Relaxed surfaces of TiW3 (Immm)

Miller indices refer to the conventional cell with roughly a = 3.2 Å, b = 4.5 Å, c = 9.1 Å. A slab's termination, or an adsorbate's site, needn't be the most stable one. Unless it was free, the lattice is the bulk crystal's, which may come from another functional.

A (001) slab (3 Ti and 9 W atoms), relaxed in r2SCAN with the first 4 atoms held:
12
Lattice="3.159 0 0 0 4.448 0 0 0 26.0658" pbc="T T F"
W 0 2.224 11.878
W 1.58 0 11.989
W 0 0 14.188
Ti 1.58 2.224 14.188
W 1.58 0 7.44
W 0 2.224 7.525
Ti 0 0 9.674
W 1.58 2.224 9.674
W 1.58 0 16.397
W 0 2.224 16.486
W 1.58 2.224 18.598
Ti 0 0 18.654

A (112) slab (7 Ti and 21 W atoms), relaxed in r2SCAN:
28
Lattice="5.2691 0 0 0.9305 5.3757 0 0 0 28.213" pbc="T T F"
Ti 4.345 2.022 7.389
W 1.554 0.641 7.503
W 1.878 3.37 7.455
W 4.858 4.707 7.469
W 0.02 0.02 9.608
W 2.938 1.344 9.632
W 0.562 2.691 9.648
Ti 3.392 4.027 9.629
Ti 1.502 0.685 11.873
W 4.323 2.033 11.851
W 1.975 3.371 11.87
W 4.882 4.705 11.9
W 0.086 0.018 14.107
W 3 1.353 14.134
Ti 0.551 2.705 14.107
W 3.371 4.057 14.079
W 1.489 0.706 16.313
W 4.395 2.04 16.343
Ti 4.869 4.725 16.34
W 2.048 3.377 16.363
W 0.151 0.016 18.605
Ti 2.979 1.384 18.584
W 0.539 2.72 18.565
W 3.433 4.067 18.581
W 1.513 0.703 20.744
W 4.816 4.77 20.71
W 4.493 2.041 20.758
Ti 2.026 3.388 20.824

A (011) slab (4 Ti and 12 W atoms), relaxed in r2SCAN with the first 6 atoms held:
16
Lattice="3.159 0 0 1.5795 5.0268 0 0 0 29.6741" pbc="T T F"
W 3.159 4.923 12.381
W 1.58 2.952 13.353
W 3.159 0.98 14.326
Ti 3.159 3.936 15.348
W 1.58 1.865 16.37
W 1.58 4.92 17.342
Ti 1.58 4.974 7.474
W 3.159 2.987 8.44
W 1.58 0.964 9.321
W 1.58 4.027 10.345
Ti 3.159 1.959 11.361
W 3.159 2.948 18.308
Ti 1.58 0.889 19.324
W 1.58 3.87 20.372
W 3.159 1.835 21.347
W 3.159 4.978 22.12

A (010) slab (7 Ti and 21 W atoms), relaxed in r2SCAN:
28
Lattice="3.159 0 0 0 9.0162 0 0 0 28.084" pbc="T T F"
Ti 1.58 4.508 7.333
W 1.58 0 7.411
W 0 2.148 7.47
W 0 6.868 7.47
W 0 4.508 9.549
Ti 0 0 9.62
W 1.58 2.293 9.589
W 1.58 6.723 9.589
W 1.58 0 11.828
W 0 2.206 11.826
Ti 1.58 4.508 11.802
W 0 6.81 11.826
Ti 0 0 14.042
W 1.58 2.311 14.042
W 0 4.508 14.042
W 1.58 6.705 14.042
W 1.58 0 16.256
W 0 2.206 16.258
Ti 1.58 4.508 16.282
W 0 6.81 16.258
Ti 0 0 18.464
W 1.58 2.293 18.495
W 0 4.508 18.535
W 1.58 6.723 18.495
W 0 2.148 20.614
W 0 6.868 20.614
W 1.58 0 20.673
Ti 1.58 4.508 20.751

A (110) slab (6 Ti and 18 W atoms), relaxed in r2SCAN with the first 8 atoms held:
24
Lattice="5.2691 0 0 -2.4448 4.6677 0 0 0 28.9055" pbc="T T F"
W 2.836 0.44 12.521
W -0.926 2.717 12.521
Ti 0.017 0.027 13.809
W 1.429 2.361 13.809
W 3.783 2.005 15.097
W 0.021 4.282 15.097
Ti 0.963 1.592 16.384
W 2.376 3.926 16.384
W 3.71 1.879 7.531
W -0.057 4.159 7.531
Ti 0.95 1.57 8.569
W 2.362 3.904 8.615
W 3.395 1.171 9.928
W -0.538 3.551 9.928
W 0.49 0.81 11.219
Ti 1.901 3.142 11.238
W 3.417 1.189 17.671
W -0.532 3.579 17.671
W 0.507 0.838 18.952
Ti 1.92 3.173 18.989
W 2.855 0.488 20.245
W -0.893 2.756 20.245
W 1.491 2.463 21.356
Ti 0.119 0.196 21.456

A (013) slab (12 Ti and 36 W atoms), relaxed in r2SCAN:
48
Lattice="3.159 0 0 0 16.1045 0 0 0 29.6814" pbc="T T F"
W 1.58 13.904 7.551
W 1.58 11.295 8.14
W 0 3.118 8.224
Ti 0 16.017 8.552
Ti 1.58 7.988 8.686
W 1.58 4.886 9.211
W 0 12.995 9.339
W 1.58 1.809 9.846
W 0 9.837 9.799
W 0 6.73 10.472
W 1.58 14.832 10.538
Ti 0 3.658 11.125
Ti 1.58 11.67 11.133
W 0 0.597 11.702
W 1.58 8.648 11.656
W 1.58 5.516 12.336
W 0 13.57 12.377
W 1.58 2.395 13.035
W 0 10.427 13.021
Ti 0 7.341 13.579
Ti 1.58 15.423 13.604
W 0 4.293 14.187
W 1.58 12.34 14.174
W 1.58 9.201 14.823
W 0 1.175 14.858
W 1.58 6.083 15.495
W 0 14.14 15.508
Ti 1.58 3.035 16.103
Ti 0 11.057 16.077
W 0 7.98 16.646
W 1.58 16.053 16.661
W 0 4.86 17.345
W 1.58 12.91 17.304
W 0 1.728 18.026
W 1.58 9.779 17.979
Ti 0 14.81 18.549
Ti 1.58 6.718 18.557
W 0 11.648 19.144
W 1.58 3.646 19.21
W 0 8.567 19.835
W 1.58 0.538 19.883
W 1.58 13.485 20.342
W 0 5.49 20.471
Ti 0 2.388 20.995
Ti 1.58 10.463 21.129
W 1.58 7.257 21.458
W 0 15.185 21.542
W 0 12.576 22.131

A (015) slab (14 Ti and 42 W atoms), relaxed in r2SCAN:
56
Lattice="3.159 0 0 0 23.9981 0 0 0 26.4379" pbc="T T F"
Ti 0 0.005 7.51
W 0 7.112 8.047
W 1.58 19.12 8.013
W 1.58 1.932 8.246
W 0 13.78 8.471
W 1.58 9.049 8.63
W 0 21.042 8.619
Ti 0 4.032 8.96
Ti 1.58 16.017 9.004
W 0 11.108 9.461
W 1.58 23.114 9.519
W 1.58 6.174 9.871
W 0 18.159 9.858
W 0 1.217 10.271
W 1.58 13.191 10.325
Ti 0 8.257 10.74
Ti 1.58 20.222 10.74
W 1.58 3.254 11.136
W 0 15.263 11.169
W 1.58 10.297 11.55
W 0 22.291 11.565
W 0 5.338 11.904
W 1.58 17.338 11.925
Ti 1.58 0.361 12.389
Ti 0 12.338 12.418
W 0 19.372 12.846
W 1.58 7.372 12.856
W 0 2.433 13.212
W 1.58 14.423 13.226
W 0 9.484 13.582
W 1.58 21.482 13.592
Ti 1.58 4.518 14.02
Ti 0 16.495 14.049
W 1.58 11.518 14.534
W 0 23.516 14.513
W 0 6.559 14.888
W 1.58 18.563 14.873
W 1.58 1.593 15.269
W 0 13.602 15.301
Ti 1.58 8.599 15.698
Ti 0 20.632 15.698
W 0 3.664 16.112
W 1.58 15.639 16.167
W 0 10.682 16.567
W 1.58 22.695 16.58
W 0 17.74 16.919
W 1.58 5.748 16.977
Ti 0 0.839 17.434
Ti 1.58 12.824 17.478
W 0 7.807 17.808
W 1.58 19.812 17.819
W 1.58 3.076 17.966
W 0 14.924 18.192
W 1.58 9.744 18.391
W 0 21.734 18.425
Ti 1.58 16.851 18.928

A (114) slab (14 Ti and 42 W atoms), relaxed in r2SCAN:
56
Lattice="5.4556 0 0 1.8611 13.6904 0 0 0 26.6134" pbc="T T F"
Ti 1.767 2.061 7.503
W 4.51 2.15 7.605
W 5.43 4.389 8.302
W 2.701 4.491 8.352
W 3.538 11.301 8.401
W 6.274 11.257 8.39
Ti 6.31 6.892 9.007
Ti 0.009 0.044 9.052
W 2.742 0.024 9.073
W 3.566 6.884 9.106
W 4.557 9.264 9.833
W 3.64 2.458 9.929
W 1.83 9.339 9.911
W 0.92 2.505 9.989
W 2.749 11.772 10.75
Ti 5.481 11.765 10.748
W 1.824 4.942 10.774
Ti 4.556 4.94 10.773
W 2.724 7.339 11.539
W 1.826 0.496 11.589
W 5.463 7.406 11.614
W 4.556 0.554 11.677
Ti 3.635 9.815 12.449
W 6.363 9.818 12.446
Ti 2.738 2.968 12.502
W 5.466 2.983 12.486
W 0.915 5.39 13.277
W 3.642 5.455 13.337
W 1.845 12.234 13.283
W 4.573 12.302 13.331
Ti 1.819 7.877 14.112
W 4.547 7.862 14.128
Ti 0.922 1.03 14.164
W 3.649 1.027 14.167
W 5.457 10.291 14.937
W 4.549 3.438 14.999
W 2.731 10.349 15.025
W 1.833 3.506 15.075
W 2.733 5.903 15.839
Ti 5.457 5.905 15.84
W 3.669 12.764 15.864
Ti 6.393 12.771 15.865
W 3.637 8.34 16.624
W 2.727 1.506 16.703
W 6.372 8.387 16.685
W 5.456 1.581 16.78
W 0.991 3.961 17.507
W 1.815 10.821 17.54
Ti 3.703 3.953 17.606
Ti 4.548 10.801 17.562
W 2.88 13.234 18.212
W 5.599 13.278 18.223
W 1.856 6.354 18.262
W 4.583 6.456 18.311
W 5.503 8.695 19.008
Ti 2.79 8.784 19.111

A (012) slab (7 Ti and 21 W atoms), relaxed in r2SCAN with the first 16 atoms held:
28
Lattice="3.159 0 0 0 12.6661 0 0 0 25.8219" pbc="T T F"
Ti 0 3.124 10.536
W 0 9.457 10.536
W 0 12.663 10.497
W 0 6.251 10.575
W 1.58 4.686 12.119
W 1.58 7.892 12.08
Ti 1.58 11.019 12.119
W 1.58 1.48 12.158
W 0 3.121 13.663
Ti 0 6.248 13.702
W 0 9.375 13.742
W 0 12.581 13.702
W 1.58 11.016 15.247
Ti 1.58 1.477 15.286
W 1.58 4.604 15.325
W 1.58 7.81 15.286
Ti 0 12.591 7.479
W 0 3.196 7.61
W 1.58 1.553 8.937
W 1.58 4.727 8.924
W 1.58 11.066 9.012
Ti 1.58 7.904 9.071
W 0 6.214 16.603
W 0 12.591 16.801
W 0 3.035 16.94
Ti 0 9.473 16.965
W 1.58 1.398 18.289
W 1.58 11.333 18.361

A (103) slab (14 Ti and 42 W atoms), relaxed in r2SCAN:
56
Lattice="6.9082 0 0 2.864 8.4224 0 0 0 29.9819" pbc="T T F"
Ti 2.892 8.396 7.584
W 5.505 7.523 8.136
W 4.08 3.3 8.17
W 6.653 2.476 8.586
W 8.054 6.619 8.583
W 2.188 1.572 9.018
W 3.642 5.837 9.008
Ti 4.767 0.744 9.473
Ti 6.183 4.931 9.511
W 1.893 4.051 10.024
W 3.282 8.281 10.145
W 4.398 3.196 10.63
W 5.824 7.422 10.637
W 6.915 2.354 11.144
W 8.339 6.551 11.133
Ti 2.582 1.485 11.729
Ti 4.01 5.671 11.725
W 5.16 0.594 12.308
W 6.606 4.8 12.297
W 2.221 3.944 12.815
W 3.648 8.154 12.818
W 4.733 3.09 13.332
W 6.165 7.298 13.328
Ti 7.319 2.214 13.91
Ti 8.748 6.415 13.902
W 2.999 1.327 14.485
W 4.435 5.543 14.487
W 5.516 0.473 14.991
W 6.948 4.684 14.991
W 2.554 3.826 15.495
W 3.99 8.041 15.497
Ti 5.148 2.954 16.08
Ti 6.577 7.155 16.072
W 0.823 2.07 16.654
W 2.255 6.279 16.65
W 3.341 1.215 17.164
W 4.767 5.425 17.167
W 5.873 0.353 17.673
W 7.291 4.569 17.684
Ti 2.978 3.698 18.257
Ti 4.407 7.884 18.253
W 5.557 2.818 18.849
W 6.982 7.015 18.838
W 1.164 1.947 19.345
W 2.59 6.173 19.352
W 3.706 1.088 19.837
W 5.096 5.318 19.958
Ti 6.266 0.203 20.508
Ti 7.714 4.438 20.471
W 3.346 3.532 20.974
W 4.8 7.797 20.964
W 5.843 2.75 21.399
W 7.244 6.893 21.396
W 1.483 1.846 21.846
W 2.908 6.069 21.812
Ti 4.097 0.973 22.398
